Relaxed structures: I41/amd YSi2(001) on Cmcm TiSi2(010)

4 cells of YSi2(001) on 5 of TiSi2(010), with [100] along [201]; the film is strained by +0.8% and −0.4% in the plane and −0.2% along its normal. The learned potential PET-MAD placed the film on the substrate, for up to three pairs of terminations. DFT then relaxed up to 6 Å on each side of the interface, with the rest of the substrate held and the rest of the film rigid, and the same atoms of each slab alone.

The strained slab of I41/amd YSi2(001) alone (32 Si and 16 Y atoms), relaxed in r2SCAN+rVV10:
48
Lattice="-7.0448 3.5634 0 -3.5224 -7.1268 0 0 0 25.92" pbc="T T F"
Si -4.391 -4.458 6.513
Si -7.913 -2.676 6.513
Si -2.63 -0.894 6.513
Si -6.152 0.887 6.513
Y -7.032 -5.348 7.6
Y -10.554 -3.566 7.6
Y -5.271 -1.785 7.6
Y -8.793 -0.003 7.6
Si -4.389 -4.457 8.778
Si -7.911 -2.675 8.778
Si -2.627 -0.893 8.778
Si -6.15 0.888 8.778
Si -6.151 -3.57 10.051
Si -9.674 -1.788 10.051
Si -4.39 -0.006 10.051
Si -7.913 1.776 10.051
Y -3.509 -2.679 11.26
Y -7.031 -0.897 11.26
Y -1.748 0.885 11.26
Y -5.27 2.667 11.26
Si -6.15 -3.569 12.336
Si -9.672 -1.787 12.336
Si -4.389 -0.005 12.336
Si -7.911 1.776 12.336
Si -7.029 -5.35 13.575
Si -10.551 -3.568 13.575
Si -5.267 -1.787 13.575
Si -8.79 -0.005 13.575
Y -4.387 -4.461 14.695
Y -7.909 -2.679 14.695
Y -2.626 -0.897 14.695
Y -6.148 0.884 14.695
Si -5.269 -1.789 15.882
Si -8.791 -0.007 15.882
Si -3.507 1.774 15.882
Si -7.03 3.556 15.882
Si -5.266 -6.237 17.131
Si -8.789 -4.455 17.131
Si -3.505 -2.674 17.131
Si -7.027 -0.892 17.131
Y -6.152 -3.566 18.323
Y -9.674 -1.784 18.323
Y -4.39 -0.002 18.323
Y -7.913 1.779 18.323
Si -5.276 -6.239 19.417
Si -8.798 -4.457 19.417
Si -3.514 -2.675 19.417
Si -7.037 -0.893 19.417

The interface (72 Si, 20 Ti and 16 Y atoms), relaxed in r2SCAN+rVV10:
108
Lattice="-7.0448 3.5634 0 -3.5224 -7.1268 0 0 0 40.32" pbc="T T F"
Si -8.805 -2.675 6.972
Si -5.283 -2.675 6.972
Si -1.76 -2.675 6.972
Si -5.283 0.889 6.972
Si -1.76 0.889 6.972
Ti -7.045 -4.455 7.562
Ti -3.522 -4.455 7.562
Ti -7.045 -0.892 7.562
Ti -3.522 -0.892 7.562
Ti -7.045 2.671 7.562
Si -3.52 -6.234 9.514
Si -8.805 -4.452 9.536
Si -5.282 -4.452 9.536
Si -7.043 -2.67 9.514
Si -3.52 -2.67 9.514
Si -8.805 -0.889 9.536
Si -5.282 -0.889 9.536
Si -1.76 -0.889 9.536
Si -7.043 0.893 9.514
Si -3.52 0.893 9.514
Ti -8.806 -2.672 11.532
Ti -5.284 -2.672 11.532
Ti -1.761 -2.672 11.532
Ti -5.284 0.891 11.532
Ti -1.761 0.891 11.532
Si -7.045 -4.454 12.104
Si -3.522 -4.454 12.104
Si -7.045 -0.891 12.104
Si -3.522 -0.891 12.104
Si -7.045 2.673 12.104
Si -3.522 -6.236 13.68
Si -7.045 -2.673 13.68
Si -3.522 -2.673 13.68
Si -7.045 0.891 13.68
Si -3.522 0.891 13.68
Ti -5.285 -4.459 14.22
Ti -8.806 -0.888 14.244
Ti -5.284 -0.887 14.23
Ti -1.762 -0.893 14.242
Ti -5.291 2.665 14.24
Si -7.04 -4.463 16.244
Si -3.538 -4.465 16.245
Si -8.812 -2.682 16.22
Si -5.283 -2.677 16.219
Si -1.765 -2.674 16.249
Si -1.774 0.884 16.24
Si -7.042 -0.883 16.254
Si -3.533 -0.894 16.265
Si -5.292 0.883 16.256
Si -7.053 2.657 16.275
Ti -7.023 -2.682 18.145
Ti -3.561 -6.243 18.2
Ti -3.543 -2.702 18.175
Ti -3.547 0.896 18.197
Ti -7.042 0.877 18.293
Si -8.754 -0.99 18.769
Si -8.851 -4.372 18.911
Si -1.812 -0.752 19.011
Si -5.307 -4.446 19.097
Si -5.277 -1.095 19.128
Si -1.977 -2.652 20.229
Si -5.06 0.791 20.339
Si -3.335 -4.931 20.441
Si -7.147 -3.764 20.47
Y -7.521 -0.915 21.635
Y -2.382 0.972 21.644
Y -4.429 -2.573 21.739
Y -6.182 2.871 21.848
Si -1.695 -1.795 22.516
Si -3.361 -5.175 22.826
Si -6.956 -3.553 22.817
Si -5.094 0.155 22.759
Si -6.967 1.012 24.03
Si -5.17 -4.362 24.091
Si -8.651 -2.531 24.121
Si -3.324 -0.798 24.053
Y -2.517 -3.437 25.258
Y -6.014 -1.664 25.291
Y -0.743 0.11 25.319
Y -4.27 1.879 25.297
Si -5.146 -4.341 26.455
Si -8.668 -2.559 26.455
Si -3.385 -0.777 26.455
Si -6.907 1.004 26.455
Si -4.263 -2.559 27.694
Si -7.785 -0.777 27.694
Si -2.502 1.005 27.694
Si -6.024 2.786 27.694
Y -3.382 -5.233 28.814
Y -6.905 -3.451 28.814
Y -1.621 -1.669 28.814
Y -5.144 0.112 28.814
Si -4.264 -2.561 30
Si -7.787 -0.78 30
Si -2.503 1.002 30
Si -6.025 2.784 30
Si -2.501 -3.446 31.25
Si -6.023 -1.664 31.25
Si -0.739 0.117 31.25
Si -4.262 1.899 31.25
Y -5.147 -4.338 32.442
Y -8.67 -2.556 32.442
Y -3.386 -0.775 32.442
Y -6.908 1.007 32.442
Si -2.51 -3.447 33.536
Si -6.032 -1.666 33.536
Si -0.749 0.116 33.536
Si -4.271 1.898 33.536

The interface (72 Si, 20 Ti and 16 Y atoms), relaxed in r2SCAN+rVV10:
108
Lattice="-7.0448 3.5634 0 -3.5224 -7.1268 0 0 0 40.32" pbc="T T F"
Ti -3.526 -6.236 7.028
Ti -7.048 -2.673 7.028
Ti -3.526 -2.673 7.028
Ti -7.048 0.891 7.028
Ti -3.526 0.891 7.028
Si -5.287 -4.454 7.211
Si -8.809 -0.89 7.211
Si -5.287 -0.89 7.211
Si -1.764 -0.89 7.211
Si -5.287 2.673 7.211
Si -8.807 -2.674 8.939
Si -5.284 -2.674 8.939
Si -1.762 -2.674 8.939
Si -5.284 0.889 8.939
Si -1.762 0.889 8.939
Ti -7.044 -4.457 9.607
Ti -3.522 -4.457 9.607
Ti -7.044 -0.893 9.607
Ti -3.522 -0.893 9.607
Ti -7.044 2.67 9.607
Si -3.522 -6.236 11.56
Si -5.284 -4.454 11.568
Si -7.045 -2.673 11.56
Si -3.522 -2.673 11.56
Si -8.806 -0.891 11.568
Si -5.284 -0.891 11.568
Si -1.761 -0.891 11.568
Si -7.045 0.891 11.56
Si -3.522 0.891 11.56
Si -5.284 2.673 11.568
Ti -8.806 -2.673 13.548
Ti -5.284 -2.673 13.548
Ti -1.761 -2.673 13.548
Ti -5.284 0.891 13.548
Ti -1.761 0.891 13.548
Si -7.043 -4.458 14.096
Si -3.522 -4.457 14.098
Si -7.04 -0.888 14.1
Si -3.526 -0.891 14.095
Si -7.041 2.671 14.101
Si -3.516 -6.237 15.702
Si -7.033 -2.68 15.691
Si -3.527 -2.68 15.685
Si -7.037 0.896 15.704
Si -3.525 0.89 15.695
Ti -8.797 -4.457 16.288
Ti -5.275 -4.477 16.309
Ti -8.774 -0.892 16.271
Ti -5.296 -0.893 16.288
Ti -1.773 -0.879 16.264
Si -1.802 -2.675 18.14
Si -7.048 -4.418 18.238
Si -8.768 -2.665 18.226
Si -3.549 -1.012 18.189
Si -5.251 0.886 18.233
Si -7.079 2.781 18.22
Si -3.486 -4.495 18.305
Si -5.273 -2.696 18.33
Si -7.021 -0.903 18.375
Si -1.806 0.879 18.445
Si -7.274 1.122 19.891
Si -3.773 0.296 20.114
Si -6.146 -3.726 20.391
Si -9.589 -1.982 20.368
Y -3.388 -2.725 20.727
Y -6.92 -1.072 21.636
Y -5.061 -6.236 21.723
Y -8.646 -4.528 21.693
Si -4.251 -0.198 22.519
Si -7.872 1.629 22.514
Si -5.919 -3.594 22.754
Si -9.475 -1.81 22.752
Si -6.029 0.778 23.918
Si -7.749 -2.777 24.048
Si -2.511 -1.014 23.995
Si -4.177 -4.5 24.051
Y -5.114 -1.861 25.225
Y -8.62 -0.098 25.214
Y -3.36 1.686 25.238
Y -6.862 3.46 25.23
Si -4.224 -4.547 26.38
Si -7.747 -2.765 26.38
Si -2.463 -0.983 26.38
Si -5.985 0.799 26.38
Si -3.341 -2.765 27.619
Si -6.864 -0.983 27.619
Si -1.58 0.799 27.619
Si -5.103 2.58 27.619
Y -5.983 -3.657 28.74
Y -9.506 -1.875 28.74
Y -4.222 -0.093 28.74
Y -7.744 1.688 28.74
Si -3.342 -2.767 29.926
Si -6.865 -0.985 29.926
Si -1.581 0.797 29.926
Si -5.104 2.578 29.926
Si -6.862 -5.434 31.176
Si -10.385 -3.652 31.176
Si -5.101 -1.87 31.176
Si -8.624 -0.088 31.176
Y -4.226 -4.544 32.368
Y -7.748 -2.762 32.368
Y -2.464 -0.98 32.368
Y -5.987 0.801 32.368
Si -5.111 -1.871 33.462
Si -8.633 -0.09 33.462
Si -3.35 1.692 33.462
Si -6.872 3.474 33.462
